Relaxed structures: amorphous Fe71B15W14

A learned potential made each cell by melting and quenching, and DFT then relaxed it at 0 K.

A cell of the glass, with its volume free (B14Fe69W14), relaxed in r2SCAN:
97
Lattice="10.3924 0 0 0 10.3924 0 0 0 10.3924" pbc="T T T"
Fe 4.224 0.257 0.194
Fe 6.162 4.06 0.15
B 2.889 6.165 0.196
W 1.004 7.638 0.332
Fe 0.368 10.326 0.282
Fe 8.453 3.271 0.389
Fe 9.697 5.372 0.375
Fe 8.422 0.527 0.517
Fe 6.282 6.913 0.63
Fe 8.686 7.699 0.565
Fe 3.834 7.98 0.598
Fe 1.501 3.537 0.742
W 6.344 9.288 1.107
Fe 3.849 2.895 1.227
Fe 2.224 0.965 1.314
Fe 4.468 5.335 1.354
B 1.187 5.47 1.417
W 6.126 1.547 1.495
Fe 7.689 5.398 1.805
Fe 10.193 1.574 2.125
Fe 10.018 4.149 2.294
B 2.628 4.576 2.312
Fe 2.573 6.749 2.281
Fe 9.819 9.177 2.311
Fe 10.078 6.716 2.411
Fe 1.753 9.088 2.465
W 4.253 9.599 2.686
Fe 8.047 0.187 2.76
Fe 8.105 2.807 2.758
Fe 5.487 7.118 2.893
Fe 7.869 7.77 2.864
Fe 1.808 2.691 3.031
W 5.889 3.848 3.056
B 2.343 0.601 3.329
Fe 4.252 1.6 3.366
B 3.624 3.571 3.457
Fe 1.092 5.405 3.739
B 3.388 7.782 3.729
Fe 6.33 9.444 3.942
Fe 3.894 5.583 3.982
Fe 8.642 5.389 4.067
B 8.765 1.432 4.194
Fe 6.568 1.383 4.438
W 0.371 0.36 4.541
W 10.227 3.08 4.609
W 10.347 7.931 4.72
Fe 2.679 9.504 4.717
Fe 8.439 9.67 4.965
Fe 2.522 1.754 5.143
Fe 6.124 5.461 5.149
Fe 7.515 7.461 5.191
Fe 4.792 3.243 5.338
Fe 7.433 3.361 5.348
Fe 2.336 4.106 5.274
W 4.884 7.891 5.299
Fe 4.591 0.358 5.604
W 2.27 6.863 5.564
Fe 10.354 5.384 5.907
B 1.354 8.928 6.132
Fe 8.6 1.42 6.252
B 9.189 3.562 6.541
Fe 7.967 5.219 6.71
Fe 4.148 5.406 6.682
Fe 6.709 9.66 6.792
Fe 10.061 9.847 6.863
Fe 2.001 0.346 7.041
Fe 6.171 1.749 7.035
Fe 3.308 8.843 7.053
W 0.558 2.355 7.163
Fe 8.903 7.425 7.212
Fe 3.409 2.72 7.282
Fe 6.428 6.932 7.285
Fe 1.871 4.954 7.36
B 4.494 7.291 7.447
Fe 5.879 4.176 7.662
Fe 0.833 7.406 7.697
Fe 4.282 0.426 8.038
Fe 7.987 3.075 8.24
Fe 9.899 4.735 8.253
B 0.534 0.506 8.624
Fe 8.728 0.779 8.58
Fe 2.927 6.984 8.645
B 1.436 3.544 8.857
Fe 7.487 8.518 9.027
Fe 5.05 8.64 9.003
Fe 5.115 6.16 9.144
Fe 9.807 8.984 9.061
B 9.766 6.804 9.194
Fe 6.41 0.286 9.261
Fe 5.058 2.283 9.344
W 7.714 5.743 9.286
W 2.323 9.476 9.319
Fe 2.401 1.706 9.381
W 3.543 4.287 9.39
Fe 1.252 5.478 9.586
B 7.111 2.064 9.908
Fe 10.362 2.272 9.867

A cell of the glass, with its volume free (B16Fe73W14), relaxed in r2SCAN:
103
Lattice="10.59 0 0 0 10.59 0 0 0 10.59" pbc="T T T"
Fe 1.487 1.965 0.012
Fe 10.245 3.511 0.515
Fe 1.022 8.581 0.629
Fe 0.457 6.023 0.665
W 2.802 6.605 0.702
W 6.765 8.18 0.708
Fe 10.394 0.46 0.955
Fe 4.096 8.9 1.031
Fe 5.928 0.134 1.087
Fe 7.115 3.9 1.096
Fe 8.349 1.804 1.235
Fe 3.994 1.97 1.313
Fe 5.021 5.164 1.262
W 2.548 4.034 1.393
Fe 8.805 5.711 1.518
B 6.764 6.199 1.711
Fe 2.038 10.527 1.677
B 6.2 2.084 1.868
B 4.101 0.055 2.087
W 8.613 9.628 2.156
Fe 0.917 2.382 2.449
Fe 10.086 7.474 2.353
B 0.315 9.508 2.446
Fe 4.88 7.236 2.526
B 7.189 0.685 2.643
Fe 9.301 3.595 2.782
Fe 0.698 5.132 2.766
Fe 1.895 7.841 2.851
Fe 5.963 9.391 3.065
W 4.927 3.532 3.24
Fe 7.122 5.023 3.342
Fe 5.317 0.993 3.472
Fe 3.096 5.533 3.476
Fe 7.501 7.563 3.462
Fe 2.816 1.09 3.646
Fe 7.383 2.474 3.629
Fe 3.626 9.345 3.578
W 10.086 0.822 3.747
B 1.543 9.871 3.673
Fe 9.241 6.038 4.139
Fe 2.367 3.302 4.188
B 3.667 7.398 4.229
Fe 5.295 5.911 4.497
W 10.226 8.849 4.535
Fe 7.658 10.471 4.538
B 8.473 4.056 4.612
B 4.306 2.086 4.822
Fe 0.968 6.712 4.842
W 0.102 4.079 5.021
Fe 5.585 8.112 5.341
B 2.078 5.034 5.356
Fe 6.631 3.975 5.539
Fe 2.479 8.512 5.534
W 4.344 10.441 5.626
Fe 1.522 10.554 5.583
Fe 8.784 2.114 5.688
Fe 0.788 1.998 5.778
Fe 7.35 6.418 5.842
Fe 6.303 1.544 5.913
W 4.15 4.086 5.854
Fe 3.337 6.434 6.029
B 9.675 6.931 5.995
Fe 8.209 8.636 6.067
Fe 3.139 1.821 6.43
B 8.075 0.219 6.536
W 8.836 4.704 6.763
Fe 6.317 9.852 6.988
Fe 10.072 0.476 7.144
Fe 1.992 3.796 7.146
Fe 0.727 5.831 7.115
W 0.299 8.592 7.097
B 7.486 2.94 7.18
Fe 5.488 5.85 7.28
B 2.285 7.623 7.522
Fe 4.364 8.215 7.497
Fe 5.524 3.103 7.72
Fe 2.682 10.005 7.71
Fe 10.425 3.143 7.898
Fe 9.03 7.099 7.948
Fe 4.63 0.95 8.071
B 7.43 5.586 8.215
Fe 7.274 1.149 8.27
Fe 1.608 1.512 8.274
Fe 6.766 7.705 8.264
Fe 8.496 9.562 8.308
Fe 3.215 5.894 8.416
Fe 7.835 3.377 9.222
Fe 0.86 7.128 9.183
Fe 3.544 2.982 9.261
Fe 9.558 1.522 9.442
W 9.546 5.244 9.383
W 5.439 9.636 9.435
Fe 0.525 10.083 9.375
Fe 1.508 4.47 9.535
Fe 5.585 4.543 9.53
Fe 2.85 8.47 9.486
Fe 4.877 6.971 9.859
Fe 3.341 0.403 10.167
Fe 5.849 1.991 10.188
B 3.655 4.881 10.187
Fe 7.304 6.075 10.161
Fe 9.254 7.971 10.3
Fe 7.984 10.483 10.358

A cell of the glass, with its volume free (B14Fe69W14), relaxed in r2SCAN:
97
Lattice="10.3954 0 0 0 10.3954 0 0 0 10.3954" pbc="T T T"
Fe 4.955 4.718 0.006
B 2.27 1.78 0.142
Fe 2.631 4.009 0.253
W 3.774 8.136 0.345
Fe 8.91 1.948 0.428
Fe 6.618 6.619 0.492
Fe 7.95 4.366 0.611
Fe 0.419 3.246 0.712
W 7.105 0.135 0.793
B 3.309 5.987 0.79
Fe 0.465 8.388 0.88
Fe 3.653 0.336 1.273
Fe 0.984 0.609 1.335
Fe 9.897 5.921 1.327
Fe 8.456 8.405 1.263
B 2.215 9.243 1.489
Fe 4.879 2.267 1.722
Fe 5.994 8.594 1.915
Fe 2.477 2.491 2.134
Fe 2.045 7.036 2.239
W 6.086 4.37 2.331
Fe 4.792 6.575 2.252
Fe 9.317 0.003 2.395
Fe 7.363 2.12 2.389
Fe 9.121 3.71 2.54
Fe 3.5 4.66 2.468
Fe 7.832 6.372 2.586
Fe 1.034 4.726 2.692
Fe 3.705 8.841 3.027
Fe 5.864 0.259 3.197
W 10.135 7.812 3.311
W 0.395 1.95 3.4
Fe 1.458 9.762 3.41
B 9.61 5.581 3.493
B 4.112 3.05 3.636
Fe 3.381 1.049 3.779
W 7.847 8.881 3.997
Fe 3.45 6.536 4.293
Fe 6.117 6.635 4.273
B 1.837 7.834 4.294
W 7.498 4.313 4.448
Fe 5.828 2.243 4.496
Fe 8.497 1.896 4.553
W 2.124 3.556 4.652
Fe 5.406 8.819 4.761
Fe 9.904 4.06 4.897
Fe 4.826 4.652 4.892
Fe 0.906 5.961 4.965
Fe 8.604 6.576 5.004
Fe 9.804 10.381 5.034
Fe 3.098 9.085 5.46
Fe 4.708 0.431 5.671
Fe 1.929 0.702 5.679
Fe 7.158 0.342 5.839
B 2.328 7.253 6.024
W 0.335 8.285 6.002
Fe 0.191 2.159 6.086
B 6.074 3.475 6.118
Fe 7.159 7.934 6.288
W 3.719 2.611 6.428
Fe 2.93 5.272 6.354
Fe 6.839 5.532 6.452
W 4.618 7.118 6.577
B 8.967 1.093 6.727
Fe 8.064 3.122 6.936
Fe 0.562 4.228 7.067
Fe 8.748 9.393 7.159
W 9.034 6.449 7.391
Fe 5.882 9.522 7.513
Fe 5.844 1.78 7.576
W 0.545 0.088 7.698
Fe 1.214 6.356 7.71
Fe 3.525 0.168 7.778
W 5.075 4.53 7.785
Fe 2.454 8.378 7.867
Fe 1.937 2.067 8.362
Fe 2.749 4.26 8.378
Fe 9.861 2.308 8.485
Fe 7.796 0.882 8.583
Fe 6.181 6.97 8.552
B 4.466 8.394 8.616
Fe 7.29 4.892 8.807
Fe 0.063 8.192 8.816
Fe 3.558 6.371 8.978
B 0.992 3.85 9.144
Fe 7.671 8.772 9.141
B 8.076 3.037 9.18
Fe 9.588 4.602 9.216
Fe 4.078 2.251 9.402
Fe 5.138 0.089 9.646
B 0.597 1.277 9.843
Fe 2.18 10.154 9.768
Fe 8.82 6.8 9.894
B 5.832 8.551 9.995
Fe 9.582 10.119 9.995
Fe 6.373 2.572 10.228
Fe 1.393 6.137 10.163

A cell of the glass, with its volume free (B16Fe73W14), relaxed in r2SCAN:
103
Lattice="10.5545 0 0 0 10.5545 0 0 0 10.5545" pbc="T T T"
B 9.572 4.61 0.025
Fe 7.12 0.861 0.12
Fe 1.693 7.176 0.174
Fe 6.05 9.112 0.228
B 4.025 9.659 0.179
Fe 4.772 1.053 0.339
Fe 4.401 3.501 0.593
B 6.336 4.308 0.704
W 2.287 1.779 0.822
Fe 3.435 5.679 0.763
Fe 5.956 6.445 0.84
Fe 10.513 3.038 0.935
Fe 2.068 9.439 0.89
Fe 8.348 9.534 0.963
Fe 8.223 6.945 1.389
Fe 4.092 7.891 1.523
W 0.111 5.625 1.624
Fe 10.506 0.157 1.669
Fe 8.101 4.579 1.744
Fe 10.315 8.202 1.721
B 6.256 0.043 1.86
Fe 8.801 2.132 2.182
Fe 6.429 2.198 2.179
Fe 4.126 10.237 2.313
W 2.222 4.103 2.489
Fe 6.448 8.655 2.478
Fe 4.102 2.185 2.597
Fe 1.781 7.236 2.553
Fe 5.311 4.404 2.662
B 8.445 8.288 2.894
Fe 0.866 1.853 3.1
B 3.117 8.604 3.19
Fe 10.11 3.938 3.349
Fe 1.633 10.002 3.271
W 8.165 10.55 3.292
Fe 3.695 6.096 3.411
Fe 6.644 6.336 3.399
Fe 8.994 6.275 3.629
B 10.262 0.198 3.868
Fe 7.662 3.913 3.902
Fe 5.667 0.205 4.139
B 3.756 3.834 4.147
Fe 10.186 8.606 4.098
B 7.356 1.834 4.224
W 4.966 8.051 4.303
Fe 0.656 6.016 4.432
Fe 2.991 1.585 4.516
Fe 9.46 1.985 4.661
Fe 5.479 2.601 4.695
Fe 7.478 8.733 4.727
Fe 2.348 7.664 4.915
Fe 3.442 9.869 4.973
Fe 1.258 3.274 5.093
Fe 5.42 5.009 5.166
B 7.664 5.51 5.223
Fe 0.97 0.445 5.433
Fe 2.738 5.356 5.584
Fe 9.609 4.565 5.689
Fe 6.434 7.073 5.984
Fe 8.979 7.091 5.97
Fe 9.277 10.062 6.035
Fe 7.143 0.506 6.1
Fe 3.565 3.246 6.14
W 7.682 2.965 6.272
Fe 0.742 8.608 6.253
Fe 5.48 9.25 6.59
W 4.718 1.094 6.7
Fe 10.396 2.17 6.815
B 7.623 8.76 6.787
Fe 3.864 7.237 6.894
Fe 2.245 1.427 7.099
W 0.602 6.214 7.086
Fe 5.56 3.612 7.218
B 5.412 5.773 7.179
Fe 2.932 9.544 7.24
Fe 7.456 5.326 7.283
Fe 1.599 3.903 7.491
B 3.842 4.787 7.455
Fe 9.564 8.287 7.918
B 9.024 6.288 8.08
Fe 0.305 10.493 8.081
Fe 8.54 1.664 8.211
B 7.321 3.66 8.479
W 9.628 4.063 8.46
W 6.365 7.502 8.505
Fe 1.523 8.11 8.548
W 7.734 9.979 8.641
Fe 2.6 5.799 8.709
Fe 6.148 1.947 8.765
Fe 5.125 10.248 8.841
W 3.543 2.741 8.911
Fe 0.887 2.12 9.128
Fe 2.716 0.105 9.319
W 5.302 5.015 9.269
W 3.979 7.798 9.507
Fe 10.332 6.403 9.693
Fe 7.777 5.44 9.817
Fe 8.367 7.797 9.857
Fe 10.42 9.136 10.06
B 0.911 0.335 10.302
Fe 9.517 1.049 10.254
Fe 1.55 4.305 10.263
Fe 7.855 3.063 10.42
